Relaxed point defects in In3Ga5O9N2 (P3m1)

Each is one defect in a periodic cell, named by the atoms that it adds and removes. Nearby atoms may have rearranged, and its site needn't be the most stable one. Unless it was free, the lattice is the bulk crystal's, which may come from another functional.

N in place of one In atom (Ga35In20N15O63, charge +2), loosely relaxed in r2SCAN:
133
Lattice="-8.2498 2.8578 0 -6.5999 -5.7157 0 -1.65 -2.8578 23.2065" pbc="T T T"
In -4.92 -2.843 0.032
O -9.899 -3.821 1.063
O -6.572 -3.797 1.068
O -1.655 -0.953 1.061
O -8.227 -0.912 1.072
O -4.93 -0.921 1.142
O -6.568 1.905 1.074
O -11.509 -0.959 1.153
Ga -9.895 -3.823 2.947
Ga -1.645 -0.958 2.945
Ga -13.153 -3.826 2.962
Ga -6.539 -3.771 2.961
Ga -8.222 -0.893 2.958
Ga -11.506 -0.953 3.099
Ga -4.91 -0.921 3.075
N -8.245 -2.828 3.336
N -6.577 -5.722 3.355
N -4.913 -2.83 3.534
N -11.524 -2.912 3.563
N -9.839 0.034 3.572
N -6.596 0.019 3.57
N -3.224 0.021 3.57
Ga -6.601 -5.685 5.246
Ga -8.216 -2.868 5.225
O -6.618 -3.818 5.444
O -11.498 -0.985 5.538
Ga -11.536 -2.883 5.576
Ga -4.914 -2.824 5.551
O -4.911 -0.847 5.637
Ga -9.844 -0.04 5.583
Ga -6.616 0.025 5.589
Ga -3.232 0.046 5.592
O -9.763 -3.75 5.788
O -13.319 -3.73 5.786
O -8.212 -1.095 5.781
O -1.528 -0.909 5.872
O -4.841 -2.81 7.422
O -11.577 -2.929 7.548
O -9.911 -0.131 7.566
O -6.663 0.039 7.57
O -9.887 -5.667 7.677
O -6.668 -5.127 7.681
O -7.725 -3.202 7.705
N -7.398 -4.272 8.229
In -5.071 -1.084 8.562
In -1.822 -1.148 8.58
In -11.706 -1.01 8.569
In -13.22 -3.825 8.664
In -8.251 -0.928 8.713
In -10.114 -3.857 8.79
O -7.993 -4.624 9.323
O -9.901 -1.956 9.626
O -8.356 1.067 9.613
O -11.658 -4.893 9.738
O -13.099 -2.053 9.73
O -3.397 -1.979 9.71
O -6.671 -1.786 9.727
O -9.841 -3.898 11.431
O -8.307 -6.561 11.499
Ga -4.984 -4.793 11.6
O -6.674 -3.851 11.632
Ga -9.923 -1.935 11.627
Ga -6.661 -1.915 11.599
O -8.335 -0.902 11.616
Ga -8.321 0.992 11.644
Ga -11.586 -4.824 11.668
O -13.245 -3.87 11.712
Ga -3.329 -1.922 11.653
O -11.552 -0.975 11.692
O -4.977 -1.003 11.769
Ga -8.25 -4.754 11.932
O -5.001 -4.753 13.585
O -14.947 -4.738 13.604
O -11.508 -4.724 13.597
O -9.901 -2.001 13.58
O -6.667 -1.933 13.582
O -3.248 -1.895 13.606
O -8.296 -4.775 13.76
In -13.231 -3.811 14.599
In -11.56 -0.971 14.586
In -8.279 -0.958 14.625
In -4.969 -0.957 14.568
In -6.602 -3.798 14.723
In -8.273 -6.693 14.8
In -9.934 -3.808 14.802
O -13.209 -5.71 15.695
O -4.937 -2.838 15.719
O -9.955 -5.742 15.784
O -6.591 -5.719 15.773
O -11.6 -2.838 15.75
O -8.257 -2.834 15.783
O -9.921 -0.056 15.757
Ga -13.197 -5.707 17.655
Ga -9.913 -5.714 17.734
Ga -6.594 -5.71 17.731
Ga -11.563 -2.84 17.703
Ga -8.244 -2.848 17.731
Ga -4.938 -2.842 17.671
Ga -9.898 -0.012 17.715
N -14.844 -4.774 18.142
N -11.564 -4.75 18.15
N -8.255 -4.762 18.15
N -6.584 -1.894 18.146
N -4.949 -4.741 18.155
N -9.906 -1.912 18.167
N -3.296 -1.911 18.162
O -9.899 -5.706 20.24
O -6.594 -5.716 20.207
Ga -14.837 -4.762 20.169
Ga -11.553 -4.752 20.165
Ga -8.243 -4.761 20.175
Ga -4.95 -4.753 20.168
O -8.237 -2.852 20.24
Ga -9.897 -1.903 20.175
Ga -6.586 -1.893 20.161
Ga -3.291 -1.903 20.172
O -13.192 -5.708 20.286
O -4.942 -2.852 20.299
O -11.553 -2.849 20.278
O -9.885 0.006 20.263
O -9.878 -7.605 22.166
O -11.525 -4.758 22.17
O -8.218 -4.761 22.168
O -4.961 -4.774 22.171
O -14.83 -4.731 22.174
O -9.884 -1.897 22.162
O -6.597 -1.896 22.159
In -4.947 -2.854 23.136
In -16.478 -5.708 23.16
In -13.185 -5.696 23.159
In -9.879 -5.703 23.177
In -11.545 -2.854 23.158
In -8.224 -2.854 23.161

N in place of one In atom (Ga35In20N15O63, charge +1, atomic moments summing to 0.8 μB), loosely relaxed in r2SCAN:
133
Lattice="-8.2498 2.8578 0 -6.5999 -5.7157 0 -1.65 -2.8578 23.2065" pbc="T T T"
In -4.932 -2.847 0.032
O -9.906 -3.818 1.074
O -6.588 -3.804 1.072
O -11.525 -0.96 1.14
O -1.659 -0.959 1.067
O -8.24 -0.932 1.071
O -4.948 -0.928 1.14
O -6.59 1.901 1.075
Ga -13.195 -3.826 2.977
Ga -9.912 -3.827 2.978
Ga -6.563 -3.78 2.981
Ga -1.661 -0.963 2.967
Ga -8.244 -0.92 2.971
Ga -11.532 -0.958 3.096
Ga -4.941 -0.927 3.094
N -6.605 -5.717 3.391
N -8.259 -2.844 3.382
N -11.558 -2.912 3.539
N -4.936 -2.842 3.524
N -9.86 0.014 3.549
N -6.632 0.017 3.559
N -3.254 0.008 3.552
Ga -6.633 -5.678 5.312
Ga -8.229 -2.898 5.303
O -6.613 -3.814 5.491
O -11.518 -0.984 5.513
Ga -11.571 -2.879 5.553
Ga -4.929 -2.828 5.564
O -4.954 -0.87 5.561
Ga -9.865 -0.046 5.569
Ga -6.642 0.018 5.587
Ga -3.27 0.021 5.586
O -9.833 -3.77 5.708
O -13.334 -3.742 5.762
O -8.234 -1.1 5.776
O -1.574 -0.945 5.78
O -4.815 -2.778 7.429
O -11.59 -2.894 7.517
O -9.899 -0.108 7.547
O -6.651 0.045 7.555
O -3.332 0.006 7.595
O -6.832 -5.268 7.715
O -7.997 -3.296 7.724
N -7.333 -4.238 8.41
In -1.765 -1.089 8.542
In -13.236 -3.793 8.649
In -5.043 -1.052 8.585
In -11.678 -0.982 8.578
In -10.051 -3.839 8.657
In -8.237 -0.98 8.653
O -8.081 -4.688 9.45
O -9.897 -1.944 9.624
O -8.325 1.013 9.622
O -11.598 -4.83 9.706
O -13.056 -2.037 9.74
O -3.34 -1.938 9.703
O -6.646 -1.747 9.733
O -9.832 -3.863 11.517
O -8.263 -6.572 11.56
Ga -11.548 -4.795 11.64
Ga -4.942 -4.78 11.599
Ga -9.901 -1.921 11.607
Ga -6.621 -1.893 11.595
Ga -3.292 -1.897 11.644
Ga -8.283 0.981 11.619
O -13.216 -3.859 11.716
O -6.612 -3.818 11.665
O -4.94 -0.975 11.744
O -11.523 -0.948 11.703
O -8.304 -0.913 11.665
Ga -8.208 -4.731 11.845
O -4.963 -4.755 13.595
O -14.907 -4.737 13.608
O -11.501 -4.728 13.604
O -9.891 -1.972 13.592
O -6.624 -1.911 13.593
O -3.244 -1.887 13.615
O -8.259 -4.76 13.717
In -13.207 -3.807 14.601
In -11.54 -0.96 14.594
In -8.258 -0.951 14.614
In -4.946 -0.948 14.587
In -6.58 -3.793 14.69
In -8.247 -6.676 14.752
In -9.907 -3.801 14.752
O -13.194 -5.706 15.712
O -4.924 -2.838 15.73
O -9.923 -5.727 15.779
O -6.577 -5.709 15.77
O -11.573 -2.841 15.756
O -8.238 -2.834 15.775
O -9.902 -0.037 15.758
Ga -13.192 -5.708 17.66
Ga -9.902 -5.712 17.722
Ga -6.589 -5.71 17.718
Ga -11.554 -2.844 17.696
Ga -8.239 -2.849 17.716
Ga -4.935 -2.845 17.674
Ga -9.891 -0.007 17.703
N -14.84 -4.772 18.151
N -11.555 -4.755 18.156
N -8.247 -4.761 18.158
N -4.943 -4.747 18.159
N -9.899 -1.909 18.168
N -6.582 -1.897 18.151
N -3.29 -1.909 18.164
O -9.898 -5.711 20.245
O -6.594 -5.717 20.219
Ga -14.84 -4.763 20.172
Ga -11.551 -4.756 20.168
Ga -8.243 -4.762 20.177
Ga -4.949 -4.757 20.172
O -8.239 -2.854 20.246
Ga -9.897 -1.904 20.175
Ga -6.588 -1.898 20.165
Ga -3.294 -1.905 20.174
O -13.194 -5.711 20.275
O -11.553 -2.853 20.275
O -4.944 -2.856 20.281
O -9.889 0.004 20.27
O -9.894 -7.615 22.167
O -11.537 -4.763 22.167
O -8.228 -4.766 22.166
O -4.965 -4.771 22.172
O -14.838 -4.739 22.173
O -9.892 -1.905 22.162
O -6.599 -1.899 22.161
In -13.195 -5.703 23.175
In -9.89 -5.711 23.18
In -11.553 -2.859 23.168
In -8.234 -2.859 23.171
In -4.957 -2.858 23.166
In -9.891 0.003 23.164

N in place of one In atom (Ga35In20N15O63, charge -1, atomic moments summing to 0.8 μB), loosely relaxed in r2SCAN:
133
Lattice="-8.2498 2.8578 0 -6.5999 -5.7157 0 -1.65 -2.8578 23.2065" pbc="T T T"
In -11.61 -2.868 0.013
In -8.225 -2.868 0.039
In -5.007 -2.936 0.036
In -6.598 0.04 0.04
In -3.32 -0.061 0.107
In -9.984 0.007 0.072
O -9.85 -3.835 1.083
O -4.995 -0.988 1.125
O -8.278 -0.868 1.081
O -6.644 -3.571 1.167
O -1.954 -1.139 1.236
O -11.585 -1.008 1.156
O -6.39 1.764 1.158
Ga -13.206 -3.826 3.006
Ga -9.911 -3.815 3.038
Ga -6.613 -3.808 3.014
Ga -4.967 -0.964 3.036
Ga -8.259 -0.948 3.035
Ga -11.558 -0.96 3.071
Ga -1.677 -0.968 3.051
N -6.611 -5.726 3.509
N -11.556 -2.87 3.537
N -8.274 -2.856 3.529
N -4.954 -2.866 3.546
N -6.618 -0.02 3.54
N -3.33 0.006 3.546
N -9.901 -0.027 3.557
Ga -6.61 -5.721 5.514
Ga -11.561 -2.87 5.531
Ga -8.26 -2.859 5.528
Ga -4.963 -2.864 5.534
Ga -9.906 -0.012 5.54
Ga -6.609 -0.006 5.53
Ga -3.313 -0.001 5.534
O -1.662 -0.958 5.643
O -13.211 -3.817 5.658
O -9.906 -3.811 5.674
O -6.616 -3.816 5.653
O -11.562 -0.964 5.653
O -8.253 -0.96 5.686
O -4.961 -0.957 5.66
O -6.609 -5.719 7.54
O -11.559 -2.858 7.547
O -8.252 -2.863 7.549
O -4.955 -2.862 7.543
O -9.912 -0.001 7.545
O -6.599 0.001 7.549
O -3.303 -0.007 7.544
In -9.905 -3.812 8.541
In -6.605 -3.814 8.548
In -8.253 -0.954 8.541
In -13.207 -3.81 8.552
In -11.556 -0.955 8.557
In -4.954 -0.954 8.552
In -1.654 -0.954 8.556
O -11.546 -4.761 9.666
O -8.257 -4.762 9.669
O -4.957 -4.76 9.665
O -9.901 -1.908 9.666
O -6.602 -1.906 9.665
O -3.305 -1.905 9.667
O -8.255 0.95 9.661
Ga -11.555 -4.759 11.591
Ga -8.249 -4.763 11.59
Ga -4.949 -4.76 11.596
O -13.202 -3.806 11.644
Ga -9.898 -1.898 11.59
Ga -6.599 -1.903 11.591
Ga -3.298 -1.901 11.595
Ga -8.245 0.957 11.592
O -8.246 -6.67 11.658
O -9.901 -3.806 11.686
O -6.598 -3.809 11.667
O -4.949 -0.95 11.664
O -11.551 -0.948 11.659
O -8.247 -0.946 11.663
O -14.837 -4.75 13.601
O -11.567 -4.757 13.589
O -8.241 -4.766 13.585
O -4.942 -4.767 13.596
O -9.895 -1.885 13.589
O -6.6 -1.901 13.591
O -3.293 -1.895 13.595
In -8.237 -6.659 14.639
In -9.9 -3.802 14.578
In -6.592 -3.81 14.618
In -11.544 -0.941 14.629
In -8.238 -0.939 14.633
In -4.95 -0.946 14.62
In -13.205 -3.805 14.667
O -9.894 -5.691 15.719
O -11.54 -2.857 15.73
O -8.252 -2.858 15.72
O -4.948 -2.853 15.733
O -9.885 0.013 15.738
O -13.176 -5.722 15.765
O -6.604 -5.685 15.771
Ga -8.254 -2.85 17.649
Ga -9.89 -5.687 17.65
Ga -11.534 -2.854 17.67
Ga -4.938 -2.857 17.682
Ga -9.853 0.042 17.706
Ga -13.163 -5.718 17.752
Ga -6.584 -5.673 17.768
N -14.795 -4.731 18.138
N -9.892 -1.893 18.103
N -3.293 -1.875 18.094
N -11.5 -4.747 18.178
N -8.283 -4.726 18.182
N -4.898 -4.748 18.171
N -6.61 -1.947 18.164
O -9.833 0.052 20.048
O -13.131 -5.75 20.126
O -6.618 -5.624 20.107
Ga -3.255 -1.939 20.088
Ga -9.926 -1.834 20.089
Ga -11.509 -4.776 20.236
Ga -14.773 -4.706 20.189
Ga -8.282 -4.722 20.221
Ga -4.927 -4.747 20.237
O -4.903 -2.832 20.238
Ga -6.594 -1.923 20.206
O -11.503 -2.855 20.306
O -9.883 -5.806 20.392
O -8.338 -2.78 20.393
O -14.56 -4.601 22.019
O -11.515 -4.768 22.208
O -5.015 -4.772 22.168
O -8.269 -4.709 22.171
O -3.076 -2.323 22.168
O -6.544 -1.928 22.159
O -10.181 -1.46 22.166
N -1.959 -3.024 22.683

Ga in place of one O atom (Ga36In21N14O62, charge +1), loosely relaxed in r2SCAN:
133
Lattice="-8.2498 2.8578 0 -6.5999 -5.7157 0 -1.65 -2.8578 23.2065" pbc="T T T"
O -6.595 -3.806 0.987
O -1.668 -0.962 1.029
O -8.249 -0.936 1.033
O -4.943 -0.941 1.047
O -6.571 1.89 1.034
O -9.902 -3.807 1.05
O -11.551 -0.96 1.051
Ga -13.156 -3.833 2.939
Ga -6.593 -3.804 2.859
Ga -1.683 -0.966 2.934
Ga -8.254 -0.898 2.933
Ga -9.903 -3.798 2.969
Ga -11.543 -0.963 2.969
Ga -4.943 -0.901 2.951
N -6.59 -5.731 3.284
N -8.224 -2.842 3.347
N -4.968 -2.846 3.376
N -11.547 -2.857 3.499
N -9.918 0.001 3.475
N -6.602 -0.007 3.485
N -3.285 0.024 3.484
Ga -6.568 -5.791 5.201
Ga -8.152 -2.673 5.274
Ga -5.029 -2.673 5.313
Ga -11.565 -2.826 5.531
Ga -9.988 0.03 5.53
Ga -6.6 -0.02 5.534
Ga -3.209 0.101 5.532
O -13.203 -3.847 5.631
O -9.786 -3.677 5.603
O -1.609 -0.953 5.62
O -11.68 -0.876 5.604
O -8.33 -0.863 5.674
O -4.864 -0.842 5.665
Ga -6.618 -3.993 6.671
O -11.54 -2.871 7.516
O -6.61 -0.013 7.544
O -3.264 0.011 7.539
O -5.171 -3.035 7.632
O -9.951 -0.004 7.556
O -8.024 -3.049 7.691
O -6.605 -5.507 7.93
In -8.247 -0.977 8.536
In -4.962 -0.968 8.525
In -13.195 -3.824 8.612
In -9.893 -3.829 8.579
In -11.566 -0.98 8.57
In -1.669 -0.964 8.643
In -6.606 -3.832 9.358
O -11.55 -4.782 9.678
O -9.863 -1.929 9.661
O -3.367 -1.936 9.666
O -8.263 0.915 9.693
O -8.416 -4.825 9.839
O -13.038 -1.968 9.819
O -6.591 -1.781 9.783
Ga -11.559 -4.769 11.623
O -6.596 -3.823 11.59
Ga -9.894 -1.907 11.633
Ga -3.309 -1.918 11.639
Ga -8.263 0.932 11.643
O -8.263 -6.706 11.7
Ga -8.324 -4.799 11.745
Ga -4.88 -4.806 11.739
O -13.214 -3.846 11.717
Ga -6.595 -1.848 11.726
O -8.264 -0.961 11.733
O -11.515 -0.945 11.731
O -4.93 -0.947 11.737
O -9.94 -3.792 11.752
O -14.857 -4.767 13.633
O -11.562 -4.768 13.629
O -8.223 -4.759 13.648
O -4.976 -4.752 13.647
O -9.901 -1.906 13.638
O -6.601 -1.949 13.646
O -3.3 -1.906 13.635
In -9.913 -3.807 14.646
In -4.944 -0.954 14.649
In -8.25 -6.682 14.668
In -13.207 -3.826 14.656
In -6.6 -3.815 14.749
In -8.259 -0.959 14.655
In -11.544 -0.948 14.659
O -13.203 -5.734 15.743
O -9.894 -5.71 15.742
O -11.564 -2.857 15.743
O -6.6 -5.733 15.768
O -8.264 -2.861 15.765
O -4.938 -2.853 15.767
O -9.899 -0.004 15.762
Ga -13.197 -5.721 17.675
Ga -9.896 -5.714 17.673
Ga -6.596 -5.726 17.704
Ga -11.55 -2.859 17.674
Ga -8.254 -2.858 17.701
Ga -4.94 -2.856 17.704
Ga -9.896 -0.002 17.691
N -14.845 -4.775 18.147
N -11.548 -4.768 18.132
N -8.248 -4.77 18.144
N -4.948 -4.769 18.142
N -9.906 -1.909 18.145
N -6.598 -1.911 18.138
N -3.291 -1.901 18.147
Ga -11.549 -4.765 20.138
Ga -8.25 -4.765 20.149
Ga -4.949 -4.768 20.145
Ga -9.904 -1.908 20.149
Ga -6.596 -1.906 20.144
O -13.193 -5.719 20.239
O -6.6 -5.722 20.236
Ga -14.845 -4.773 20.152
O -11.551 -2.864 20.243
O -8.249 -2.857 20.23
O -4.946 -2.861 20.222
Ga -3.296 -1.905 20.153
O -9.898 -0.003 20.249
O -9.901 -5.715 20.254
O -9.902 -7.625 22.135
O -14.842 -4.77 22.134
O -11.552 -4.762 22.132
O -8.242 -4.757 22.131
O -4.952 -4.76 22.129
O -9.898 -1.908 22.133
O -6.591 -1.909 22.125
In -13.194 -5.718 23.129
In -9.903 -5.71 23.117
In -6.59 -5.714 23.121
In -11.555 -2.859 23.126
In -8.243 -2.858 23.12
In -4.949 -2.853 23.132
In -9.896 -0.01 23.128

Ga in place of one O atom (Ga36In21N14O62, charge +3), loosely relaxed in r2SCAN:
133
Lattice="-8.2498 2.8578 0 -6.5999 -5.7157 0 -1.65 -2.8578 23.2065" pbc="T T T"
In -3.294 -0.007 0.014
In -11.56 -2.902 0.091
In -5.085 -2.852 0.672
In -9.761 -0.015 0.674
O -6.759 -3.938 1.15
O -9.873 -3.782 1.077
O -4.924 -0.821 1.148
O -1.665 -0.85 1.142
O -6.654 1.897 1.063
O -11.557 -1.057 1.241
O -8.067 -1.086 1.16
Ga -13.213 -3.82 3.037
Ga -9.898 -3.805 3.042
Ga -1.646 -0.914 3.146
Ga -6.661 -3.857 3.152
Ga -11.555 -0.993 3.221
Ga -8.186 -0.997 3.178
Ga -4.936 -0.891 3.158
N -9.869 -0.007 3.348
N -4.988 -2.848 3.358
N -11.559 -2.914 3.53
N -6.59 0.023 3.543
N -3.285 0.031 3.539
N -6.578 -5.743 3.55
N -8.278 -2.89 3.563
O -11.55 -0.932 5.429
O -6.582 -3.811 5.534
O -4.948 -0.979 5.519
O -1.649 -0.986 5.525
O -8.273 -0.947 5.506
Ga -6.582 -5.735 5.565
Ga -11.55 -2.892 5.555
Ga -8.264 -2.872 5.58
Ga -4.964 -2.857 5.581
Ga -9.894 -0.001 5.594
Ga -6.602 0.004 5.567
Ga -3.295 -0.002 5.565
O -13.194 -3.82 5.681
O -9.905 -3.823 5.68
O -6.638 -5.706 7.51
O -4.93 -2.878 7.514
O -11.552 -2.808 7.508
O -8.221 -2.84 7.518
O -9.908 -0.02 7.525
O -6.605 -0.047 7.511
O -3.302 -0.042 7.514
In -13.204 -3.815 8.51
In -9.902 -3.814 8.518
In -6.598 -3.817 8.586
In -11.551 -0.959 8.62
In -8.25 -0.96 8.621
In -4.951 -0.966 8.583
In -1.654 -0.962 8.592
O -11.556 -4.756 9.621
O -8.268 -4.759 9.643
O -8.238 0.964 9.638
O -4.961 -4.786 9.652
O -9.904 -1.929 9.651
O -6.581 -1.922 9.655
O -3.301 -1.913 9.663
O -8.243 -6.673 11.644
Ga -11.552 -4.763 11.555
Ga -8.256 -4.766 11.573
Ga -4.956 -4.776 11.583
Ga -9.892 -1.913 11.59
Ga -6.603 -1.908 11.593
Ga -3.299 -1.91 11.59
O -8.249 -0.956 11.59
Ga -8.248 0.942 11.585
O -13.203 -3.821 11.676
O -9.906 -3.816 11.662
O -6.603 -3.815 11.658
O -11.551 -0.965 11.661
O -4.952 -0.953 11.654
O -14.861 -4.805 13.587
O -11.545 -4.766 13.57
O -8.253 -4.77 13.572
O -4.957 -4.765 13.585
O -9.865 -1.898 13.582
O -6.632 -1.892 13.584
O -3.297 -1.903 13.569
In -13.205 -3.827 14.545
In -11.54 -0.958 14.54
In -4.955 -0.929 14.547
In -8.261 -6.686 14.561
In -9.881 -3.821 14.559
In -6.613 -3.804 14.559
In -8.251 -0.961 14.658
O -4.946 -2.8 15.64
O -9.884 -5.724 15.742
O -6.638 -5.738 15.655
O -11.51 -2.877 15.65
O -13.195 -5.704 15.75
O -8.251 -2.881 15.781
O -9.928 -0.02 15.755
Ga -6.649 -5.75 17.521
Ga -11.489 -2.884 17.516
Ga -4.954 -2.763 17.497
Ga -9.872 -5.713 17.644
Ga -13.192 -5.713 17.664
Ga -8.25 -2.876 17.7
Ga -9.917 -0.02 17.655
N -4.945 -4.743 17.777
N -14.867 -4.757 18.149
N -11.52 -4.745 18.149
N -8.213 -4.802 18.236
N -9.929 -1.926 18.232
N -6.588 -1.924 18.175
N -3.315 -1.911 18.198
Ga -4.949 -4.617 19.585
Ga -14.827 -4.782 20.125
Ga -11.548 -4.76 20.124
O -13.181 -5.728 20.214
Ga -6.602 -1.926 20.183
Ga -3.309 -1.91 20.189
O -6.346 -5.653 20.315
Ga -8.194 -4.782 20.258
O -8.276 -2.871 20.348
O -11.796 -2.782 20.32
Ga -9.955 -1.921 20.258
O -9.913 -5.685 20.414
O -4.957 -2.966 20.373
O -9.862 0.004 20.406
Ga -13.208 -3.026 21.89
O -9.936 -7.644 22.153
O -8.122 -4.856 22.237
O -14.674 -4.573 22.169
O -11.722 -4.553 22.182
O -10.012 -1.985 22.242
O -6.57 -1.89 22.161
In -9.922 -5.709 23.101
In -8.237 -2.874 23.117
In -9.892 -0.002 23.109

Ga in place of one O atom (Ga36In21N14O62, charge +5), relaxed in r2SCAN:
133
Lattice="-8.2498 2.8578 0 -6.5999 -5.7157 0 -1.65 -2.8578 23.2065" pbc="T T T"
In -3.261 -0.055 -0.001
In -11.565 -3.106 0.467
In -5.136 -2.73 0.683
In -9.706 0.095 0.688
O -6.841 -3.883 1.14
O -7.973 -1.082 1.133
O -4.98 -0.641 1.148
O -9.808 -3.894 1.187
O -1.583 -0.71 1.163
O -6.757 1.798 1.162
N -4.917 -2.889 2.907
N -9.914 -0.06 2.912
Ga -9.849 -3.855 3.12
Ga -6.632 -3.873 3.086
Ga -8.195 -1.026 3.091
Ga -4.945 -0.905 3.098
Ga -1.65 -0.929 3.102
Ga -6.653 1.845 3.103
Ga -11.548 -0.953 3.319
N -11.557 -2.895 3.443
N -6.596 -5.751 3.583
N -8.234 -2.9 3.587
N -6.606 -0.031 3.589
N -3.296 -0.021 3.578
O -11.548 -0.866 5.356
O -6.476 -3.786 5.477
O -4.96 -1.102 5.477
O -1.646 -1.095 5.474
O -8.383 -0.925 5.478
Ga -6.581 -5.747 5.558
O -9.905 -3.847 5.64
Ga -11.539 -2.909 5.556
Ga -8.235 -2.871 5.564
Ga -6.626 -0.051 5.56
Ga -3.305 -0.071 5.558
O -13.168 -3.841 5.662
Ga -4.937 -2.886 5.898
Ga -9.918 -0.019 5.898
O -6.664 -5.71 7.487
O -8.182 -2.852 7.49
O -11.543 -2.746 7.491
O -6.605 -0.091 7.489
O -3.305 -0.084 7.492
O -4.889 -2.915 7.712
O -9.944 -0.049 7.713
In -13.201 -3.829 8.451
In -9.899 -3.825 8.461
In -6.62 -3.847 8.672
In -8.222 -0.986 8.682
In -4.944 -0.945 8.663
In -1.648 -0.949 8.672
In -11.548 -1.007 8.861
O -8.304 -4.758 9.645
O -11.56 -4.727 9.604
O -8.201 0.963 9.642
O -4.999 -4.874 9.674
O -9.85 -2.005 9.67
O -6.577 -1.927 9.677
O -3.297 -1.876 9.708
O -8.232 -6.672 11.645
Ga -11.546 -4.767 11.557
Ga -8.26 -4.768 11.594
Ga -4.969 -4.794 11.603
O -6.609 -3.828 11.606
Ga -9.883 -1.946 11.607
Ga -6.605 -1.92 11.611
Ga -3.296 -1.906 11.614
O -11.549 -0.983 11.559
O -8.252 -0.964 11.601
Ga -8.24 0.936 11.585
O -13.193 -3.838 11.738
O -9.906 -3.84 11.677
O -4.961 -0.951 11.652
O -14.875 -4.815 13.578
O -11.517 -4.78 13.579
O -8.237 -4.755 13.582
O -4.962 -4.731 13.573
O -9.891 -1.914 13.576
O -6.63 -1.93 13.581
O -3.3 -1.934 13.558
In -8.249 -6.688 14.528
In -13.2 -3.825 14.463
In -4.947 -0.956 14.52
In -9.879 -3.826 14.572
In -6.612 -3.8 14.604
In -11.559 -0.962 14.557
In -8.268 -0.983 14.606
O -13.199 -5.737 15.644
O -6.611 -5.726 15.641
O -11.538 -2.862 15.64
O -9.844 -5.755 15.712
O -4.956 -2.8 15.708
O -9.953 -0.038 15.723
O -8.261 -2.869 15.84
Ga -13.196 -5.739 17.495
Ga -6.629 -5.711 17.494
Ga -11.525 -2.84 17.493
Ga -9.83 -5.744 17.586
Ga -4.962 -2.775 17.582
Ga -9.965 -0.044 17.596
Ga -8.256 -2.856 17.771
N -14.865 -4.783 17.946
N -11.53 -4.767 17.942
N -4.959 -4.747 17.909
N -3.304 -1.905 18.235
N -8.204 -4.815 18.281
N -9.97 -1.918 18.282
N -6.587 -1.848 18.253
Ga -14.868 -4.795 19.807
Ga -11.525 -4.768 19.803
Ga -4.96 -4.719 19.762
Ga -3.314 -1.901 20.229
Ga -8.258 -4.777 20.292
O -8.256 -2.846 20.323
Ga -9.93 -1.889 20.306
Ga -6.582 -1.878 20.262
O -6.329 -5.867 20.422
O -10.03 -5.629 20.435
O -13.19 -5.478 20.412
O -11.795 -2.974 20.421
O -4.964 -2.999 20.395
O -9.778 0.076 20.445
Ga -13.201 -3.739 21.765
O -9.936 -7.615 22.133
O -8.153 -4.857 22.19
O -10.003 -1.921 22.223
O -6.558 -1.822 22.176
O -11.819 -4.581 22.746
O -4.952 -5.061 22.823
O -14.575 -4.589 22.756
In -8.249 -2.869 23.079
In -8.224 -8.507 23.164
In -9.961 -5.708 23.159
